Relaxed structures: R-3m LaCuO2(11-20) on R3c LiNbO3(11-20)

2 cells of LaCuO2(11-20) on 2 of LiNbO3(11-20), with [2-201] along [2-201]; the film is strained by +4.8% and +4.1% in the plane and −3.5% along its normal. The learned potential PET-MAD placed the film on the substrate, for up to three pairs of terminations. DFT then relaxed up to 6 Å on each side of the interface, with the rest of the substrate held and the rest of the film rigid, and the same atoms of each slab alone.

The interface (20 Cu, 20 La, 32 Li, 32 Nb and 136 O atoms), relaxed in r2SCAN+rVV10:
240
Lattice="0.6924 7.4553 0 -10.9407 0 0 0 0 51.2" pbc="T T F"
O -6.306 2.167 6.557
O -0.836 2.167 6.557
O -6.126 6.324 7.213
O -0.656 6.324 7.213
O -9.758 4.056 7.442
O -4.288 4.056 7.442
Nb -10.643 2.277 7.85
Nb -5.172 2.277 7.85
O -10.072 0.359 8.046
O -4.601 0.359 8.046
Nb -10.145 5.881 8.091
Nb -4.675 5.881 8.091
Li -7.466 7.313 8.183
Li -1.996 7.313 8.183
Li -7.951 3.81 8.302
Li -2.48 3.81 8.302
O -8.115 5.597 9.033
O -2.645 5.597 9.033
O -6.381 2.819 9.163
O -0.911 2.819 9.163
O -9.077 2.665 9.62
O -3.607 2.665 9.62
O -5.37 5.579 9.786
O 0.1 5.579 9.786
O -7.497 0.346 10.009
O -2.026 0.346 10.009
Li -10.578 3.649 10.634
Li -5.108 3.649 10.634
Nb -7.687 2.105 10.683
Nb -2.216 2.105 10.683
Nb -7.327 5.847 10.697
Nb -1.856 5.847 10.697
Li -4.879 7.437 10.845
Li 0.591 7.437 10.845
O -7.246 4.085 11.336
O -1.776 4.085 11.336
O -5.74 1.8 11.594
O -0.269 1.8 11.594
O -8.776 6.519 11.68
O -3.305 6.519 11.68
O -8.493 1.79 12.344
O -3.023 1.79 12.344
O -6.029 6.498 12.258
O -0.559 6.498 12.258
O -9.959 4.075 12.587
O -4.489 4.075 12.587
Li -8.202 0.002 13.251
Li -2.732 0.002 13.251
Nb -10.393 2.104 13.251
Nb -4.922 2.104 13.251
Li -7.856 3.73 13.251
Li -2.385 3.73 13.251
Nb -10.046 5.832 13.251
Nb -4.576 5.832 13.251
O -10.306 0.347 13.914
O -4.835 0.347 13.914
O -6.381 2.759 14.241
O -0.91 2.759 14.241
O -8.149 5.518 14.153
O -2.679 5.518 14.153
O -9.116 2.759 14.817
O -3.646 2.759 14.817
O -5.414 5.518 14.904
O 0.056 5.518 14.904
O -7.571 0.347 15.143
O -2.1 0.347 15.143
Li -10.937 0.002 15.807
Li -5.467 0.002 15.807
Nb -7.657 2.104 15.807
Nb -2.187 2.104 15.807
Li -10.591 3.73 15.807
Li -5.12 3.73 15.807
Nb -7.311 5.832 15.807
Nb -1.841 5.832 15.807
O -7.224 4.075 16.471
O -1.754 4.075 16.471
O -5.761 1.791 16.709
O -0.29 1.791 16.709
O -8.77 6.486 16.797
O -3.299 6.486 16.797
O -6.035 6.486 17.373
O -0.564 6.486 17.373
O -8.496 1.791 17.46
O -3.025 1.791 17.46
O -9.959 4.075 17.7
O -4.489 4.075 17.7
Li -8.202 0.002 18.363
Li -2.732 0.002 18.363
Nb -10.393 2.104 18.363
Nb -4.922 2.104 18.363
Li -7.856 3.73 18.363
Li -2.385 3.73 18.363
Nb -10.046 5.832 18.363
Nb -4.576 5.832 18.363
O -10.306 0.347 19.027
O -4.835 0.347 19.027
O -8.149 5.518 19.266
O -2.679 5.518 19.266
O -6.381 2.759 19.353
O -0.91 2.759 19.353
O -9.116 2.759 19.929
O -3.646 2.759 19.929
O -5.414 5.518 20.017
O 0.056 5.518 20.017
O -7.571 0.347 20.256
O -2.1 0.347 20.256
Li -10.937 0.002 20.919
Li -5.467 0.002 20.919
Nb -7.657 2.104 20.919
Nb -2.187 2.104 20.919
Li -10.591 3.73 20.919
Li -5.12 3.73 20.919
Nb -7.311 5.832 20.919
Nb -1.841 5.832 20.919
O -7.224 4.075 21.583
O -1.754 4.075 21.583
O -0.291 1.781 21.804
O -5.77 1.812 21.854
O -8.76 6.493 21.934
O -3.318 6.488 21.883
O -6.071 6.538 22.468
O -0.534 6.497 22.501
O -8.516 1.791 22.571
O -3.008 1.791 22.564
O -4.555 4.079 22.792
O -10 4.084 22.866
Li -2.784 0.003 23.306
Nb -4.625 5.832 23.419
Li -7.592 7.396 23.406
Nb -10.439 2.079 23.462
Nb -4.918 2.121 23.532
Nb -9.987 5.841 23.525
Li -2.397 3.609 23.567
Li -7.813 3.765 23.556
O -4.754 0.318 24.099
O -10.237 0.375 24.213
O -2.698 5.54 24.297
O -6.401 2.575 24.545
O -0.931 2.621 24.544
O -8.144 5.632 24.525
O -3.633 2.842 25.003
O -9.223 2.881 25.001
O -5.447 5.612 25.089
O 0.004 5.645 25.147
Li 0.045 3.845 25.523
Li -4.832 7.319 25.709
Li -5.182 3.786 25.83
O -1.949 0.358 25.875
Nb -2.064 5.987 25.957
Li -10.214 7.255 26.011
O -7.346 0.453 26.245
Nb -7.976 2.343 26.246
Nb -2.343 2.202 26.416
Nb -7.314 5.899 26.382
O -6.99 3.933 26.636
O -1.651 4.263 26.686
O -3.508 6.543 26.887
O -8.953 6.083 27.062
O -3.778 1.874 27.431
O -9.039 2.396 27.674
O -1.138 2.142 27.982
O -6.381 5.96 28.16
La 0.254 4.306 28.539
La -5.588 0.568 28.596
Cu -0.682 0.55 28.768
Cu -5.77 4.389 28.965
O 0.566 6.419 29.331
O -5.272 2.731 29.416
O -7.406 0.883 30.148
La -3.019 2.629 30.145
O -1.568 4.561 30.066
Cu -2.479 6.16 30.202
La -8.129 6.411 30.184
O -4.114 0.271 30.318
Cu -8.296 2.499 30.269
O -9.237 4.078 30.33
Cu -0.343 0.814 32.014
O -1.349 2.35 31.984
Cu -5.455 4.549 31.975
O -6.471 6.088 31.999
La -5.837 0.913 32.064
O -4.419 3.004 32.108
La -0.002 4.587 32.054
O -9.577 6.723 32.119
O -4.218 0.492 33.89
O -7.346 1.108 33.887
Cu -8.344 2.665 33.887
La -2.875 2.663 33.889
O -9.342 4.22 33.89
O -1.53 4.835 33.887
La -7.999 6.391 33.889
Cu -2.528 6.393 33.887
La -5.783 0.799 35.738
Cu -0.312 0.801 35.736
O -1.31 2.356 35.739
O -4.438 2.972 35.736
Cu -5.436 4.529 35.736
La 0.034 4.527 35.738
O -6.434 6.083 35.739
O -9.562 6.699 35.736
O -4.218 0.492 37.589
O -7.346 1.108 37.586
Cu -8.344 2.665 37.585
La -2.875 2.663 37.587
O -9.342 4.22 37.589
O -1.53 4.835 37.586
La -7.999 6.391 37.587
Cu -2.528 6.393 37.585
La -5.783 0.799 39.436
Cu -0.312 0.801 39.434
O -1.31 2.356 39.438
O -4.438 2.972 39.435
Cu -5.436 4.529 39.434
La 0.034 4.527 39.436
O -6.434 6.083 39.438
O -9.562 6.699 39.435
La -2.877 2.663 41.221
La -8.001 6.39 41.221
O -4.203 0.513 41.264
O -7.362 1.089 41.264
Cu -8.344 2.666 41.293
O -9.327 4.24 41.264
O -1.545 4.817 41.264
Cu -2.527 6.394 41.293
Cu -0.312 0.797 43.087
O -1.322 2.321 43.131
O -4.426 2.999 43.136
Cu -5.436 4.524 43.087
O -6.446 6.048 43.131
O -9.55 6.727 43.136
La -5.786 0.795 43.21
La 0.03 4.523 43.21
Cu -8.347 2.659 44.592
Cu -2.53 6.386 44.592
O -3.921 0.607 44.674
O -7.663 0.974 44.668
O -9.045 4.335 44.674
O -1.846 4.702 44.668
La -2.874 2.651 44.798
La -7.998 6.378 44.798

The strained slab of R-3m LaCuO2(11-20) alone (20 Cu, 20 La and 40 O atoms), relaxed in r2SCAN+rVV10:
80
Lattice="0.6924 7.4553 0 -10.9407 0 0 0 0 30.24" pbc="T T F"
La -5.442 1.3 6.983
La 0.376 5.026 6.982
O -0.667 2.971 7.1
O -4.406 3.36 7.101
O -5.792 6.699 7.1
O -9.53 7.087 7.102
Cu 0.026 1.301 7.162
Cu -5.099 5.03 7.161
O -3.87 0.966 8.633
O -7.013 1.64 8.632
La -2.536 3.168 8.562
O -8.994 4.694 8.634
O -1.196 5.367 8.631
La -7.66 6.896 8.562
Cu -8.003 3.167 8.676
Cu -2.187 6.894 8.675
La -5.443 1.304 10.546
Cu 0.028 1.306 10.484
O -0.946 2.876 10.517
O -4.122 3.463 10.515
Cu -5.096 5.033 10.483
La 0.373 5.033 10.546
O -6.07 6.603 10.516
O -9.246 7.192 10.516
O -3.878 1 12.349
O -7.007 1.616 12.346
Cu -8.005 3.173 12.346
La -2.535 3.171 12.347
O -9.002 4.728 12.349
O -1.19 5.344 12.346
La -7.659 6.899 12.347
Cu -2.188 6.901 12.346
La -5.443 1.308 14.197
Cu 0.028 1.309 14.195
O -0.97 2.864 14.198
O -4.098 3.48 14.195
Cu -5.096 5.037 14.195
La 0.373 5.035 14.197
O -6.094 6.592 14.198
O -9.223 7.207 14.195
O -3.878 1 16.047
O -7.007 1.616 16.044
Cu -8.005 3.173 16.044
La -2.535 3.171 16.046
O -9.002 4.728 16.047
O -1.19 5.344 16.044
La -7.659 6.899 16.046
Cu -2.188 6.901 16.044
La -5.443 1.308 17.895
Cu 0.028 1.309 17.893
O -0.97 2.864 17.896
O -4.098 3.48 17.893
Cu -5.096 5.037 17.893
La 0.373 5.035 17.895
O -6.094 6.592 17.896
O -9.223 7.207 17.893
O -3.863 1.021 19.723
O -7.022 1.598 19.722
La -2.537 3.171 19.68
O -8.988 4.748 19.723
O -1.206 5.325 19.722
La -7.662 6.899 19.68
Cu -8.004 3.174 19.752
Cu -2.188 6.902 19.752
Cu 0.028 1.305 21.545
Cu -5.096 5.033 21.545
O -0.982 2.829 21.59
O -4.086 3.507 21.595
O -6.106 6.556 21.59
O -9.21 7.235 21.595
La -5.447 1.304 21.669
La 0.37 5.031 21.669
O -3.581 1.115 23.133
O -7.323 1.482 23.127
Cu -8.007 3.167 23.051
O -8.706 4.843 23.133
O -1.506 5.21 23.127
Cu -2.191 6.894 23.051
La -2.534 3.159 23.257
La -7.658 6.887 23.257

The interface (20 Cu, 20 La, 32 Li, 32 Nb and 136 O atoms), relaxed in r2SCAN+rVV10:
240
Lattice="0.6924 7.4553 0 -10.9407 0 0 0 0 50.4" pbc="T T F"
O -6.196 6.531 6.537
O -0.726 6.531 6.537
O -8.473 2.186 6.663
O -3.003 2.186 6.663
O -10.359 4.113 6.77
O -4.888 4.113 6.77
Li -8.11 0.301 7.279
Li -2.639 0.301 7.279
Li -7.414 3.794 7.305
Li -1.944 3.794 7.305
Nb -10.286 5.929 7.45
Nb -4.816 5.929 7.45
O -10.21 0.363 7.609
O -4.74 0.363 7.609
Nb -10.018 2.321 7.578
Nb -4.548 2.321 7.578
O -8.235 5.439 8.3
O -2.764 5.439 8.3
O -6.423 2.683 8.51
O -0.952 2.683 8.51
O -5.487 5.618 9.148
O -0.017 5.618 9.148
O -9.235 2.798 9.203
O -3.764 2.798 9.203
O -7.661 0.341 9.334
O -2.19 0.341 9.334
Nb -7.44 5.818 9.937
Nb -1.97 5.818 9.937
Nb -7.544 2.082 10.017
Nb -2.074 2.082 10.017
Li -5.211 3.826 10.096
Li 0.259 3.826 10.096
Li -4.908 7.361 10.171
Li 0.563 7.361 10.171
O -7.237 4.102 10.678
O -1.767 4.102 10.678
O -5.798 1.732 10.946
O -0.328 1.732 10.946
O -8.825 6.504 10.986
O -3.355 6.504 10.986
O -6.039 6.462 11.594
O -0.569 6.462 11.594
O -8.508 1.812 11.67
O -3.038 1.812 11.67
O -9.959 4.075 11.924
O -4.489 4.075 11.924
Li -8.202 0.002 12.588
Li -2.732 0.002 12.588
Nb -10.393 2.104 12.588
Nb -4.922 2.104 12.588
Li -7.856 3.73 12.588
Li -2.385 3.73 12.588
Nb -10.046 5.832 12.588
Nb -4.576 5.832 12.588
O -10.306 0.347 13.251
O -4.835 0.347 13.251
O -8.149 5.518 13.49
O -2.679 5.518 13.49
O -6.381 2.759 13.578
O -0.91 2.759 13.578
O -9.116 2.759 14.154
O -3.646 2.759 14.154
O -5.414 5.518 14.241
O 0.056 5.518 14.241
O -7.571 0.347 14.48
O -2.1 0.347 14.48
Li -10.937 0.002 15.144
Li -5.467 0.002 15.144
Nb -7.657 2.104 15.144
Nb -2.187 2.104 15.144
Li -10.591 3.73 15.144
Li -5.12 3.73 15.144
Nb -7.311 5.832 15.144
Nb -1.841 5.832 15.144
O -7.224 4.075 15.808
O -1.754 4.075 15.808
O -5.761 1.791 16.047
O -0.29 1.791 16.047
O -8.77 6.486 16.134
O -3.299 6.486 16.134
O -6.035 6.486 16.71
O -0.564 6.486 16.71
O -8.496 1.791 16.798
O -3.025 1.791 16.798
O -9.959 4.075 17.037
O -4.489 4.075 17.037
Li -8.202 0.002 17.7
Li -2.732 0.002 17.7
Nb -10.393 2.104 17.7
Nb -4.922 2.104 17.7
Li -7.856 3.73 17.7
Li -2.385 3.73 17.7
Nb -10.046 5.832 17.7
Nb -4.576 5.832 17.7
O -10.306 0.347 18.364
O -4.835 0.347 18.364
O -8.149 5.518 18.603
O -2.679 5.518 18.603
O -6.381 2.759 18.69
O -0.91 2.759 18.69
O -9.116 2.759 19.266
O -3.646 2.759 19.266
O -5.414 5.518 19.354
O 0.056 5.518 19.354
O -7.571 0.347 19.593
O -2.1 0.347 19.593
Li -10.937 0.002 20.256
Li -5.467 0.002 20.256
Nb -7.657 2.104 20.256
Nb -2.187 2.104 20.256
Li -10.591 3.73 20.256
Li -5.12 3.73 20.256
Nb -7.311 5.832 20.256
Nb -1.841 5.832 20.256
O -7.224 4.075 20.92
O -1.754 4.075 20.92
O -0.309 1.787 21.114
O -5.719 1.81 21.215
O -3.305 6.475 21.245
O -8.763 6.437 21.258
O -6.074 6.527 21.814
O -8.507 1.754 21.889
O -3.014 1.785 21.945
O -0.574 6.462 21.851
O -9.954 4.066 22.188
O -4.509 4.076 22.172
Li -7.934 3.901 22.708
Li -2.034 7.424 22.749
Nb -10.39 2.119 22.766
Nb -4.789 2.134 22.823
Nb -4.678 5.836 22.838
Li -7.614 7.36 22.849
Li -2.345 3.716 22.865
Nb -10.076 5.836 22.945
O -10.337 0.337 23.435
O -4.847 0.357 23.45
O -6.486 2.86 23.625
O -2.77 5.477 23.671
O -0.913 2.726 23.799
O -8.221 5.535 23.824
O -9.204 2.609 24.387
O -3.563 2.711 24.475
O -0.049 5.444 24.514
O -5.552 5.683 24.46
O -2.018 0.274 24.924
Li 0.25 3.59 25.044
O -7.908 0.4 25.08
Li -4.872 7.409 25.149
Nb -7.413 2.37 25.152
Li -9.979 0.707 25.316
Nb -2.075 5.908 25.308
Nb -2.036 2.058 25.556
Nb -7.457 5.941 25.621
O -5.867 1.702 26.013
O -7.581 3.965 26.151
Li -4.509 3.037 26.34
O -1.698 4.334 26.262
O -9.07 6.335 26.333
O -3.449 6.61 26.277
O -0.216 2.145 26.379
O -2.997 1.819 27.085
O -6.403 6.255 27.352
Cu -0.106 0.892 27.708
La 0.402 4.911 27.771
La -5.269 0.628 27.967
Cu -5.652 4.697 28.022
O -4.852 3.127 28.349
O -10.131 6.907 28.743
O -7.137 1.174 29.505
Cu -8.067 2.769 29.479
La -2.835 2.902 29.473
O -9.05 4.327 29.456
O -1.285 4.848 29.463
La -7.902 6.683 29.536
Cu -2.178 6.45 29.685
O -3.804 0.57 29.793
Cu -5.248 4.707 31.339
O -6.236 6.259 31.314
Cu -0.116 0.929 31.423
La -5.582 1.002 31.442
O -1.094 2.494 31.351
O -4.243 3.153 31.419
La 0.269 4.615 31.388
O -9.35 6.828 31.502
O -3.98 0.598 33.24
O -7.109 1.214 33.237
Cu -8.107 2.771 33.236
La -2.637 2.769 33.238
O -9.105 4.325 33.24
O -1.292 4.941 33.237
La -7.761 6.497 33.238
Cu -2.29 6.498 33.236
La -5.545 0.905 35.087
Cu -0.074 0.907 35.085
O -1.072 2.462 35.089
O -4.201 3.077 35.086
Cu -5.198 4.634 35.085
La 0.271 4.633 35.087
O -6.196 6.189 35.089
O -9.325 6.805 35.086
O -3.98 0.598 36.938
O -7.109 1.214 36.935
Cu -8.107 2.771 36.935
La -2.637 2.769 36.936
O -9.105 4.325 36.938
O -1.292 4.941 36.935
La -7.761 6.497 36.936
Cu -2.29 6.498 36.935
La -5.545 0.905 38.785
Cu -0.074 0.907 38.784
O -1.072 2.462 38.787
O -4.201 3.077 38.784
Cu -5.198 4.634 38.784
La 0.271 4.633 38.785
O -6.196 6.189 38.787
O -9.325 6.805 38.784
O -3.966 0.619 40.614
O -7.124 1.195 40.613
Cu -8.106 2.772 40.642
La -2.64 2.768 40.571
O -9.09 4.346 40.614
O -1.308 4.923 40.613
La -7.764 6.496 40.571
Cu -2.29 6.5 40.642
Cu -0.074 0.903 42.436
Cu -5.198 4.63 42.436
O -1.084 2.426 42.48
O -4.188 3.105 42.486
O -6.208 6.154 42.48
O -9.312 6.832 42.486
La -5.549 0.901 42.559
La 0.268 4.629 42.559
Cu -8.109 2.764 43.941
Cu -2.293 6.492 43.941
O -3.683 0.713 44.023
O -7.425 1.08 44.017
O -8.808 4.44 44.023
O -1.609 4.807 44.017
La -2.636 2.757 44.148
La -7.76 6.484 44.148
